Ca8Cu3Ag (P422)

This crystal was built from Ca2Ag (I4/mcm; itself a constructed crystal) by replacing 75% of the Ag by Zn in an ordered pattern, then replacing Zn by Cu.

r2SCAN: meta-GGA DFT, gave the structure
HSE06: hybrid DFT, relaxed for itself
PBEsol: plane-wave DFT, relaxed for itself
PET-MAD-S 1.6: machine-learned potential, relaxed for itself

Computing times, on virtual CPUs of a shared Intel Xeon server
Method | k-points | One run
r2SCAN | 5×4×4 | 5.1 min on 2 CPUs
PBEsol | 5×4×4 | 4.4 min on 1 CPU
HSE06 | 5×4×4 | 2.2 min on 12 CPUs
PET-MAD-S 1.6 | n/a | 1.1 s on 1 CPU
One run is the wall time to compute the 12-atom cell from scratch, at fixed geometry with those k-points, plus any analysis of its bands, orbitals and charges, which differs between methods.

HSE06 tends to make a metal's bands too wide and its moments too large, so a GGA is often nearer to measurement. The density of states is a broadened average over interpolated bands, and can be 20% or more from the value at the Fermi level itself.

The crystal is tetragonal (P422). Its primitive cell in POSCAR format:
Ca8Cu3Ag
1.0
0 0 -6.5095
0 7.3419 0
7.3419 0 0
Ca Ag Cu
8 1 3
Direct
0.0024 0.675 0.181
0.4976 0.181 0.675
0.4976 0.819 0.325
0.0024 0.325 0.819
0.0024 0.181 0.325
0.4976 0.675 0.819
0.4976 0.325 0.181
0.0024 0.819 0.675
0.75 0 0
0.25 0.5 0.5
0.25 0 0
0.75 0.5 0.5

Property | r2SCAN | HSE06 | PBEsol | PET-MAD-S 1.6
Formation energy (eV/atom) | −0.063 | −0.076 | −0.073 | −0.055
Volume per atom (Å³) | 29.24 | 30.52 | 27.95 | 29.31
Bulk modulus (GPa) | n/a | n/a | 32 | 30
Density of states within 0.4 eV of E_F (states/eV per atom) | 0.74 | 0.63 | 0.78 | n/a
Shear modulus (GPa) | n/a | n/a | 14 | 13
Debye temperature from elasticity (K) | n/a | n/a | 236 | 231
Highest phonon at Γ (cm⁻¹) | 193 | n/a | 196 | 185

It has no band gap in r2SCAN. It has none in HSE06 either.

At 0 K, r2SCAN finds it unstable, with imaginary vibration at the zone centre (down to 63i cm⁻¹).